Relaxed surfaces of Ti13N12Pt2 (P-3m1)

Miller indices refer to the conventional cell with roughly a = 3.0 Å, c = 35.7 Å. A slab's termination, or an adsorbate's site, needn't be the most stable one. Unless it was free, the lattice is the bulk crystal's, which may come from another functional.

A (0001) slab (12 N, 2 Pt and 13 Ti atoms), relaxed in RPBE:
27
Lattice="3.0115 0 0 -1.5058 2.6081 0 0 0 48.4209" pbc="T T F"
Pt 1.506 0.869 7.406
Ti 0 0 9.445
N 0 1.739 10.594
Ti 1.506 0.869 11.83
N 0 0 13.091
Ti 0 1.739 14.342
N 1.506 0.869 15.559
Ti 0 0 16.789
N 0 1.739 18.034
Ti 1.506 0.869 19.274
N 0 0 20.503
Ti 0 1.739 21.736
N 1.506 0.869 22.974
Ti 0 0 24.21
N 0 1.739 25.447
Ti 1.506 0.869 26.685
N 0 0 27.918
Ti 0 1.739 29.147
N 1.506 0.869 30.387
Ti 0 0 31.632
N 0 1.739 32.862
Ti 1.506 0.869 34.079
N 0 0 35.33
Ti 0 1.739 36.591
N 1.506 0.869 37.827
Ti 0 0 38.976
Pt 0 1.739 41.015

A (0001) slab with F added as an adsorbate (1 F, 36 N, 6 Pt and 39 Ti atoms), relaxed in RPBE with the first 72 atoms held:
82
Lattice="0 5.2161 0 -4.5173 2.6081 0 0 0 48.4209" pbc="T T F"
Pt -1.506 0.869 6.156
Pt -3.012 3.477 6.156
Pt 0 3.477 6.156
Ti 0 0 8.195
Ti -1.506 2.608 8.195
Ti -3.012 5.216 8.195
N -3.012 1.739 9.344
N 0 1.739 9.344
N -1.506 4.347 9.344
Ti -1.506 0.869 10.58
Ti -3.012 3.477 10.58
Ti 0 3.477 10.58
N 0 0 11.841
N -1.506 2.608 11.841
N -3.012 5.216 11.841
Ti -3.012 1.739 13.092
Ti 0 1.739 13.092
Ti -1.506 4.347 13.092
N -1.506 0.869 14.309
N -3.012 3.477 14.309
N 0 3.477 14.309
Ti 0 0 15.539
Ti -1.506 2.608 15.539
Ti -3.012 5.216 15.539
N -3.012 1.739 16.784
N 0 1.739 16.784
N -1.506 4.347 16.784
Ti -1.506 0.869 18.024
Ti -3.012 3.477 18.024
Ti 0 3.477 18.024
N 0 0 19.253
N -1.506 2.608 19.253
N -3.012 5.216 19.253
Ti -3.012 1.739 20.486
Ti 0 1.739 20.486
Ti -1.506 4.347 20.486
N -1.506 0.869 21.724
N -3.012 3.477 21.724
N 0 3.477 21.724
Ti 0 0 22.96
Ti -1.506 2.608 22.96
Ti -3.012 5.216 22.96
N -3.012 1.739 24.197
N 0 1.739 24.197
N -1.506 4.347 24.197
Ti -1.506 0.869 25.435
Ti -3.012 3.477 25.435
Ti 0 3.477 25.435
N 0 0 26.668
N -1.506 2.608 26.668
N -3.012 5.216 26.668
Ti -3.012 1.739 27.897
Ti 0 1.739 27.897
Ti -1.506 4.347 27.897
N -1.506 0.869 29.137
N -3.012 3.477 29.137
N 0 3.477 29.137
Ti 0 0 30.382
Ti -1.506 2.608 30.382
Ti -3.012 5.216 30.382
N -3.012 1.739 31.612
N 0 1.739 31.612
N -1.506 4.347 31.612
Ti -1.506 0.869 32.829
Ti -3.012 3.477 32.829
Ti 0 3.477 32.829
N 0 0 34.08
N -1.506 2.608 34.08
N -3.012 5.216 34.08
Ti -3.012 1.739 35.341
Ti 0 1.739 35.341
Ti -1.506 4.347 35.341
N -3.01 3.476 36.574
N 0 3.478 36.574
N -1.507 6.084 36.574
Ti 0 0.034 37.727
Ti -1.475 2.59 37.729
Ti -3.042 5.198 37.729
Pt -3.012 1.74 39.755
Pt 0 1.735 39.759
Pt -1.506 4.348 39.755
F 0 1.712 41.789

A (0001) slab with F added as an adsorbate (1 F, 36 N, 6 Pt and 39 Ti atoms), relaxed in RPBE with the first 72 atoms held:
82
Lattice="0 5.2161 0 -4.5173 2.6081 0 0 0 48.4209" pbc="T T F"
Pt -1.506 0.869 6.156
Pt -3.012 3.477 6.156
Pt 0 3.477 6.156
Ti 0 0 8.195
Ti -1.506 2.608 8.195
Ti -3.012 5.216 8.195
N -3.012 1.739 9.344
N 0 1.739 9.344
N -1.506 4.347 9.344
Ti -1.506 0.869 10.58
Ti -3.012 3.477 10.58
Ti 0 3.477 10.58
N 0 0 11.841
N -1.506 2.608 11.841
N -3.012 5.216 11.841
Ti -3.012 1.739 13.092
Ti 0 1.739 13.092
Ti -1.506 4.347 13.092
N -1.506 0.869 14.309
N -3.012 3.477 14.309
N 0 3.477 14.309
Ti 0 0 15.539
Ti -1.506 2.608 15.539
Ti -3.012 5.216 15.539
N -3.012 1.739 16.784
N 0 1.739 16.784
N -1.506 4.347 16.784
Ti -1.506 0.869 18.024
Ti -3.012 3.477 18.024
Ti 0 3.477 18.024
N 0 0 19.253
N -1.506 2.608 19.253
N -3.012 5.216 19.253
Ti -3.012 1.739 20.486
Ti 0 1.739 20.486
Ti -1.506 4.347 20.486
N -1.506 0.869 21.724
N -3.012 3.477 21.724
N 0 3.477 21.724
Ti 0 0 22.96
Ti -1.506 2.608 22.96
Ti -3.012 5.216 22.96
N -3.012 1.739 24.197
N 0 1.739 24.197
N -1.506 4.347 24.197
Ti -1.506 0.869 25.435
Ti -3.012 3.477 25.435
Ti 0 3.477 25.435
N 0 0 26.668
N -1.506 2.608 26.668
N -3.012 5.216 26.668
Ti -3.012 1.739 27.897
Ti 0 1.739 27.897
Ti -1.506 4.347 27.897
N -1.506 0.869 29.137
N -3.012 3.477 29.137
N 0 3.477 29.137
Ti 0 0 30.382
Ti -1.506 2.608 30.382
Ti -3.012 5.216 30.382
N -3.012 1.739 31.612
N 0 1.739 31.612
N -1.506 4.347 31.612
Ti -1.506 0.869 32.829
Ti -3.012 3.477 32.829
Ti 0 3.477 32.829
N 0 0 34.08
N -1.506 2.608 34.08
N -3.012 5.216 34.08
Ti -3.012 1.739 35.341
Ti 0 1.739 35.341
Ti -1.506 4.347 35.341
N -3.013 3.479 36.574
N -4.516 6.088 36.573
N -1.505 6.083 36.578
Ti -4.494 2.608 37.738
Ti -1.507 2.603 37.71
Ti -3.034 5.218 37.738
Pt -1.504 4.333 39.738
Pt -2.942 1.721 39.756
Pt -0.061 1.722 39.756
F -1.541 1.499 41.574

A (0001) slab with F added as an adsorbate (1 F, 36 N, 6 Pt and 39 Ti atoms), relaxed in RPBE with the first 72 atoms held:
82
Lattice="0 5.2161 0 -4.5173 2.6081 0 0 0 48.4209" pbc="T T F"
Pt -1.506 0.869 6.156
Pt -3.012 3.477 6.156
Pt 0 3.477 6.156
Ti 0 0 8.195
Ti -1.506 2.608 8.195
Ti -3.012 5.216 8.195
N -3.012 1.739 9.344
N 0 1.739 9.344
N -1.506 4.347 9.344
Ti -1.506 0.869 10.58
Ti -3.012 3.477 10.58
Ti 0 3.477 10.58
N 0 0 11.841
N -1.506 2.608 11.841
N -3.012 5.216 11.841
Ti -3.012 1.739 13.092
Ti 0 1.739 13.092
Ti -1.506 4.347 13.092
N -1.506 0.869 14.309
N -3.012 3.477 14.309
N 0 3.477 14.309
Ti 0 0 15.539
Ti -1.506 2.608 15.539
Ti -3.012 5.216 15.539
N -3.012 1.739 16.784
N 0 1.739 16.784
N -1.506 4.347 16.784
Ti -1.506 0.869 18.024
Ti -3.012 3.477 18.024
Ti 0 3.477 18.024
N 0 0 19.253
N -1.506 2.608 19.253
N -3.012 5.216 19.253
Ti -3.012 1.739 20.486
Ti 0 1.739 20.486
Ti -1.506 4.347 20.486
N -1.506 0.869 21.724
N -3.012 3.477 21.724
N 0 3.477 21.724
Ti 0 0 22.96
Ti -1.506 2.608 22.96
Ti -3.012 5.216 22.96
N -3.012 1.739 24.197
N 0 1.739 24.197
N -1.506 4.347 24.197
Ti -1.506 0.869 25.435
Ti -3.012 3.477 25.435
Ti 0 3.477 25.435
N 0 0 26.668
N -1.506 2.608 26.668
N -3.012 5.216 26.668
Ti -3.012 1.739 27.897
Ti 0 1.739 27.897
Ti -1.506 4.347 27.897
N -1.506 0.869 29.137
N -3.012 3.477 29.137
N 0 3.477 29.137
Ti 0 0 30.382
Ti -1.506 2.608 30.382
Ti -3.012 5.216 30.382
N -3.012 1.739 31.612
N 0 1.739 31.612
N -1.506 4.347 31.612
Ti -1.506 0.869 32.829
Ti -3.012 3.477 32.829
Ti 0 3.477 32.829
N 0 0 34.08
N -1.506 2.608 34.08
N -3.012 5.216 34.08
Ti -3.012 1.739 35.341
Ti 0 1.739 35.341
Ti -1.506 4.347 35.341
N -1.506 0.869 36.575
N -3.012 3.477 36.572
N 0 3.477 36.572
Ti -4.505 2.601 37.726
Ti -1.506 2.622 37.726
Ti -3.024 5.209 37.726
Pt -2.977 1.719 39.747
Pt -0.035 1.719 39.747
Pt -1.506 4.387 39.747
F -1.506 0.869 41.528
